Relaxed crystal structures

CeSeSI2 (C2/m), relaxed in r2SCAN+rVV10:
{"group": "C2/m", "cell": {"a": 7.657, "b": 13.287, "c": 7.473, "beta": 111.17}, "sites": [["Ce", "4g", 0, 0.1437, 0], ["Se", "4i", 0.3091, 0, 0.1498], ["S", "4i", 0.1034, 0, 0.2906], ["I", "8j", 0.2443, 0.1894, 0.7451]]}

PdSeS (Pca21), relaxed in r2SCAN+rVV10:
{"group": "Pca2_1", "cell": {"a": 5.73, "b": 5.624, "c": 7.641}, "sites": [["Pd", "4a", -0.0065, 0.7433, 0], ["Se", "4a", 0.1159, 0.8559, 0.4052], ["S", "4a", 0.8861, 0.6388, 0.5817]]}

PtSeS (P3m1), relaxed in r2SCAN+rVV10:
{"group": "P3m1", "cell": {"a": 3.641, "c": 5.178}, "sites": [["Pt", "1a", 0, 0, 0], ["S", "1b", "1/3", "2/3", 0.2322], ["Se", "1c", "2/3", "1/3", 0.744]]}

Ge2SeS (P21/m), relaxed in r2SCAN+rVV10:
{"group": "P2_1/m", "cell": {"a": 10.724, "b": 3.707, "c": 4.5, "beta": 90.53}, "sites": [["Ge", "2e", 0.1153, 0.25, 0.1369], ["Ge", "2e", 0.633, 0.25, 0.3896], ["S", "2e", 0.8538, 0.25, 0.5144], ["Se", "2e", 0.3464, 0.25, -0.0082]]}

Pd2SeS3 (P21), relaxed in r2SCAN+rVV10:
{"group": "P2_1", "cell": {"a": 5.546, "b": 7.616, "c": 5.639, "beta": 90.21}, "sites": [["Pd", "2a", 0.7346, -0.0001, 1.0012], ["Pd", "2a", 0.2413, 0, 0.494], ["Se", "2a", 0.8644, 0.4011, 0.1116], ["S", "2a", 0.6515, 0.5866, 0.8865], ["S", "2a", 0.154, 0.4216, 0.6125], ["S", "2a", 0.3671, 0.5777, 0.3883]]}

B3Se4S (P21/c), relaxed in r2SCAN+rVV10:
{"group": "P2_1/c", "cell": {"a": 4.179, "b": 19.214, "c": 10.831, "beta": 120.28}, "sites": [["B", "4e", 0.1072, 0.2381, 0.1874], ["B", "4e", 0.1186, 0.1669, 0.4388], ["B", "4e", 0.0661, 0.0761, 0.1928], ["S", "4e", 0.1238, 0.2475, 0.3566], ["Se", "4e", 0.053, 0.155, 0.079], ["Se", "4e", 1.104, 0.0709, 0.379], ["Se", "4e", 0.0374, 0.9845, 0.1134], ["Se", "4e", 0.1338, 0.1672, 0.6234]]}

B3Se2S3I4 (P2/m), relaxed in r2SCAN+rVV10:
{"group": "P2/m", "cell": {"a": 10.746, "b": 7.719, "c": 17.731, "beta": 90.29}, "sites": [["B", "2m", 0.1745, 0, 0.2438], ["B", "2m", 0.4176, 0, 0.1652], ["B", "2m", 0.1866, 0, 0.0775], ["B", "2m", 0.6754, 0, 0.2596], ["B", "2m", 0.9182, 0, 0.3388], ["B", "2m", 0.6872, 0, 0.4246], ["S", "2m", 0.3413, 0, 0.2551], ["S", "2m", 0.0856, 0, 0.1583], ["S", "2m", 0.3539, 0, 0.0705], ["S", "2m", 0.8418, 0, 0.2487], ["S", "2m", 0.5857, 0, 0.3438], ["S", "2m", 0.8542, 0, 0.4326], ["Se", "2m", 0.1054, 0, 0.9793], ["Se", "2m", 0.6001, 0, 0.1585], ["Se", "2m", 0.6053, 0, 0.5215], ["Se", "2m", 0.1005, 0, 0.3451], ["I", "2n", 0.0862, 0.5, 0.0571], ["I", "2n", 0.5887, 0.5, 0.0575], ["I", "2n", 0.0836, 0.5, 0.5587], ["I", "2n", 0.5675, 0.5, 0.5663], ["I", "2n", 0.1896, 0.5, 0.2967], ["I", "2n", 0.3572, 0.5, 0.1794], ["I", "2n", 0.6724, 0.5, 0.3058], ["I", "2n", 0.8349, 0.5, 0.1853]]}

B3Se2S3I4 (Pm), no spin, relaxed in r2SCAN+rVV10:
{"group": "Pm", "cell": {"a": 10.852, "b": 7.559, "c": 17.673, "beta": 90.33}, "sites": [["B", "1a", 0.1745, 0, 0.2438], ["B", "1a", 0.4165, 0, 0.1663], ["B", "1a", 0.188, 0, 0.0778], ["B", "1a", 0.6753, 0, 0.2585], ["B", "1a", 0.9166, 0, 0.3374], ["B", "1a", 0.688, 0, 0.4248], ["B", "1a", 0.8299, 0, 0.7549], ["B", "1a", 0.5888, 0, 0.8338], ["B", "1a", 0.8186, 0, 0.9212], ["B", "1a", 0.3289, 0, 0.7413], ["B", "1a", 0.0871, 0, 0.662], ["B", "1a", 0.3155, 0, 0.5752], ["S", "1a", 0.3396, 0, 0.2563], ["S", "1a", 0.0867, 0, 0.1582], ["S", "1a", 0.3538, 0, 0.0715], ["S", "1a", 0.8402, 0, 0.247], ["S", "1a", 0.5875, 0, 0.3435], ["S", "1a", 0.854, 0, 0.4321], ["S", "1a", 0.6644, 0, 0.7434], ["S", "1a", 0.9186, 0, 0.8405], ["S", "1a", 0.6529, 0, 0.9284], ["S", "1a", 0.1638, 0, 0.7525], ["S", "1a", 0.4162, 0, 0.6562], ["S", "1a", 0.1497, 0, 0.5675], ["Se", "1a", 0.1091, 0, 0.9791], ["Se", "1a", 0.5974, 0, 0.1582], ["Se", "1a", 0.6061, 0, 0.5221], ["Se", "1a", 0.0977, 0, 0.3444], ["Se", "1a", 0.8997, 0, 0.0194], ["Se", "1a", 0.4078, 0, 0.8419], ["Se", "1a", 0.3975, 0, 0.4777], ["Se", "1a", 0.906, 0, 0.6541], ["I", "1b", 0.2168, 0.5, 0.0831], ["I", "1b", 1.0375, 0.5, 0.9614], ["I", "1b", 0.7671, 0.5, 0.1105], ["I", "1b", 0.5662, 0.5, 0.9964], ["I", "1b", 0.2727, 0.5, 0.6023], ["I", "1b", 1.1058, 0.5, 0.4696], ["I", "1b", 0.7256, 0.5, 0.5962], ["I", "1b", 0.5704, 0.5, 0.4623], ["I", "1b", 0.2676, 0.5, 0.3376], ["I", "1b", 0.416, 0.5, 0.1996], ["I", "1b", 0.7633, 0.5, 0.3466], ["I", "1b", 0.9527, 0.5, 0.2293], ["I", "1b", 0.8885, 0.5, 0.7321], ["I", "1b", 0.7222, 0.5, 0.8618], ["I", "1b", 0.4302, 0.5, 0.7353], ["I", "1b", 0.2322, 0.5, 0.8481]]}

B3Se2S3I (Pnma), no spin, relaxed in r2SCAN+rVV10:
{"group": "Pnma", "cell": {"a": 11.199, "b": 7.29, "c": 22.181}, "sites": [["B", "4c", 0.0616, 0.25, 0.2417], ["B", "4c", 0.3037, 0.25, 0.1864], ["B", "4c", 0.0885, 0.25, 0.1103], ["B", "4c", 0.1123, 0.25, 0.7588], ["B", "4c", 0.87, 0.25, 0.8124], ["B", "4c", 0.0849, 0.25, 0.8892], ["S", "4c", 0.2217, 0.25, 0.2562], ["S", "4c", 0.9815, 0.25, 0.1716], ["S", "4c", 0.2483, 0.25, 0.1095], ["S", "4c", 0.9525, 0.25, 0.7431], ["S", "4c", 0.1926, 0.25, 0.8285], ["S", "4c", 0.9252, 0.25, 0.8889], ["Se", "4c", 0.4794, 0.25, 0.18], ["Se", "4c", 0.0031, 0.25, 0.0339], ["Se", "4c", 0.6948, 0.25, 0.8192], ["Se", "4c", 0.1661, 0.25, 0.9662], ["I", "4c", 0.6941, 0.25, 0.0089], ["I", "4c", 0.4739, 0.25, 0.9622]]}

B3Se2S3I (P21/m), relaxed in r2SCAN+rVV10:
{"group": "P2_1/m", "cell": {"a": 11.214, "b": 7.399, "c": 22.172, "beta": 90.04}, "sites": [["B", "2e", 0.167, 0.25, 0.3513], ["B", "2e", 0.2326, 0.25, 0.8693], ["B", "2e", 0.666, 0.25, 0.3695], ["B", "2e", 0.7336, 0.25, 0.8521], ["B", "2e", 0.4095, 0.25, 0.2983], ["B", "2e", 0.9916, 0.25, 0.9224], ["B", "2e", 0.9086, 0.25, 0.422], ["B", "2e", 0.4909, 0.25, 0.7989], ["B", "2e", 0.1944, 0.25, 0.2209], ["B", "2e", 0.2067, 0.25, 0.9994], ["B", "2e", 0.6942, 0.25, 0.4994], ["B", "2e", 0.7051, 0.25, 0.7216], ["S", "2e", 0.3266, 0.25, 0.3673], ["S", "2e", 0.0732, 0.25, 0.8531], ["S", "2e", 0.8248, 0.25, 0.3531], ["S", "2e", 0.5747, 0.25, 0.8679], ["S", "2e", 0.0864, 0.25, 0.2813], ["S", "2e", 0.3138, 0.25, 0.939], ["S", "2e", 0.5853, 0.25, 0.4396], ["S", "2e", 0.8135, 0.25, 0.7819], ["S", "2e", 0.3537, 0.25, 0.2215], ["S", "2e", 0.0478, 0.25, 0.9991], ["S", "2e", 0.8535, 0.25, 0.4986], ["S", "2e", 0.5461, 0.25, 0.722], ["Se", "2e", 0.584, 0.25, 0.2913], ["Se", "2e", 0.8171, 0.25, 0.9299], ["Se", "2e", 0.0841, 0.25, 0.4291], ["Se", "2e", 0.3162, 0.25, 0.7915], ["Se", "2e", 0.1166, 0.25, 0.1423], ["Se", "2e", 0.2852, 0.25, 0.0778], ["Se", "2e", 0.6155, 0.25, 0.5778], ["Se", "2e", 0.7829, 0.25, 0.6431], ["I", "2e", 0.8117, 0.25, 0.1203], ["I", "2e", 0.5777, 0.25, 0.095], ["I", "2e", 0.307, 0.25, 0.6], ["I", "2e", 0.074, 0.25, 0.6276]]}

B4Se3S3I2 (P63/m), no spin, relaxed in r2SCAN+rVV10:
{"group": "P6_3/m", "cell": {"a": 17.12, "c": 7.493}, "sites": [["B", "6h", 0.8085, 0.2696, 0.25], ["B", "6h", 0.6132, 0.1309, 0.25], ["B", "6h", 0.7532, 0.0783, 0.25], ["B", "6h", 0.8919, 0.9956, 0.25], ["S", "6h", 0.6952, 0.2488, 0.25], ["S", "6h", 0.849, 0.1899, 0.25], ["S", "6h", 0.6332, 0.037, 0.25], ["Se", "6h", 0.9114, 0.3939, 0.25], ["Se", "6h", 0.7671, 0.9707, 0.25], ["Se", "6h", 0.994, 0.1161, 0.25], ["I", "6h", 0.1906, 0.4303, 0.25], ["I", "6h", 0.1783, 0.5825, 0.25]]}

B8Se12S3I6 (P63/m), relaxed in r2SCAN+rVV10:
{"group": "P6_3/m", "cell": {"a": 16.038, "c": 7.509}, "sites": [["B", "2a", 0, 0, 0.25], ["B", "2d", "2/3", "1/3", 0.25], ["B", "6h", 0.2315, 0.1033, 0.25], ["B", "6h", 0.4357, 0.2044, 0.25], ["S", "6h", 0.3333, 0.084, 0.25], ["Se", "6h", 0.1096, 0.9802, 0.25], ["Se", "6h", 0.5578, 0.2037, 0.25], ["Se", "6h", 0.2476, 0.2302, 0.25], ["Se", "6h", 0.4183, 0.3146, 0.25], ["I", "6h", 0.0879, 0.5341, 0.25], ["I", "6h", 0.2431, 0.5034, 0.25]]}

B8Se12S3I6 (P21/m), relaxed in r2SCAN+rVV10:
{"group": "P2_1/m", "cell": {"a": 16.166, "b": 7.486, "c": 15.939, "beta": 120.2}, "sites": [["B", "2e", 0.9975, 0.25, 0.9918], ["B", "2e", 0.6695, 0.25, 0.3371], ["B", "2e", 0.228, 0.25, 0.0933], ["B", "2e", 0.4402, 0.25, 0.2005], ["B", "2e", 0.9023, 0.25, 0.1267], ["B", "2e", 0.7983, 0.25, 0.2359], ["B", "2e", 0.8693, 0.25, 0.7733], ["B", "2e", 0.7668, 0.25, 0.5696], ["Se", "2e", 0.1055, 0.25, 0.9706], ["Se", "2e", 0.3338, 0.25, 0.0681], ["Se", "2e", 0.2484, 0.25, 0.2225], ["Se", "2e", 0.4184, 0.25, 0.3083], ["Se", "2e", 0.5635, 0.25, 0.2049], ["Se", "2e", 0.0221, 0.25, 0.124], ["Se", "2e", 0.9285, 0.25, 0.2597], ["Se", "2e", 0.7748, 0.25, 0.018], ["Se", "2e", 0.6915, 0.25, 0.1054], ["Se", "2e", 0.7986, 0.25, 0.3591], ["Se", "2e", 0.974, 0.25, 0.7477], ["S", "2e", 0.884, 0.25, 0.5858], ["S", "2e", 0.8765, 0.25, 0.8912], ["S", "2e", 0.7476, 0.25, 0.6721], ["Se", "2e", 0.6457, 0.25, 0.4445], ["I", "2e", 0.0878, 0.25, 0.5428], ["I", "2e", 0.454, 0.25, 0.5458], ["I", "2e", 0.4522, 0.25, 0.9122], ["I", "2e", 0.2383, 0.25, 0.5044], ["I", "2e", 0.4915, 0.25, 0.7367], ["I", "2e", 0.2629, 0.25, 0.7602]]}

B8Se12S3I6 (P21/m), relaxed in r2SCAN:
{"group": "P2_1/m", "cell": {"a": 16.295, "b": 7.936, "c": 16.068, "beta": 120.26}, "sites": [["B", "2e", 0.9974, 0.25, 0.9915], ["B", "2e", 0.6698, 0.25, 0.3369], ["B", "2e", 0.2282, 0.25, 0.0941], ["B", "2e", 0.4397, 0.25, 0.2012], ["B", "2e", 0.9014, 0.25, 0.1258], ["B", "2e", 0.7981, 0.25, 0.2348], ["B", "2e", 0.8707, 0.25, 0.7729], ["B", "2e", 0.7686, 0.25, 0.5701], ["Se", "2e", 0.1059, 0.25, 0.9723], ["Se", "2e", 0.3335, 0.25, 0.0696], ["Se", "2e", 0.2491, 0.25, 0.2225], ["Se", "2e", 0.418, 0.25, 0.3079], ["Se", "2e", 0.5626, 0.25, 0.2062], ["Se", "2e", 0.0201, 0.25, 0.1222], ["Se", "2e", 0.9272, 0.25, 0.2578], ["Se", "2e", 0.7745, 0.25, 0.0183], ["Se", "2e", 0.6921, 0.25, 0.1054], ["Se", "2e", 0.7976, 0.25, 0.3568], ["Se", "2e", 0.9745, 0.25, 0.7474], ["S", "2e", 0.885, 0.25, 0.5865], ["S", "2e", 0.8778, 0.25, 0.8901], ["S", "2e", 0.75, 0.25, 0.6721], ["Se", "2e", 0.6484, 0.25, 0.4453], ["I", "2e", 0.0906, 0.25, 0.5423], ["I", "2e", 0.4545, 0.25, 0.5495], ["I", "2e", 0.449, 0.25, 0.9101], ["I", "2e", 0.242, 0.25, 0.506], ["I", "2e", 0.4904, 0.25, 0.7395], ["I", "2e", 0.2606, 0.25, 0.7569]]}

B8Se12S3I6 (P-6c2), relaxed in r2SCAN+rVV10:
{"group": "P-6c2", "cell": {"a": 16.09, "c": 7.686}, "sites": [["B", "2f", "2/3", "1/3", 0.25], ["B", "2d", "1/3", "2/3", 0.25], ["B", "6k", 0.8975, 0.4496, 0.25], ["B", "6k", 0.1015, 0.5516, 0.25], ["S", "6k", -0.0005, 0.4323, 0.25], ["Se", "6k", 0.7808, 0.3225, 0.25], ["Se", "6k", 0.2187, 0.5419, 0.25], ["Se", "6k", 0.9134, 0.5762, 0.25], ["Se", "6k", 0.0847, 0.662, 0.25], ["I", "6j", 0.908, 0.092, 0], ["I", "6k", 0.1795, 0.9543, 0.25]]}
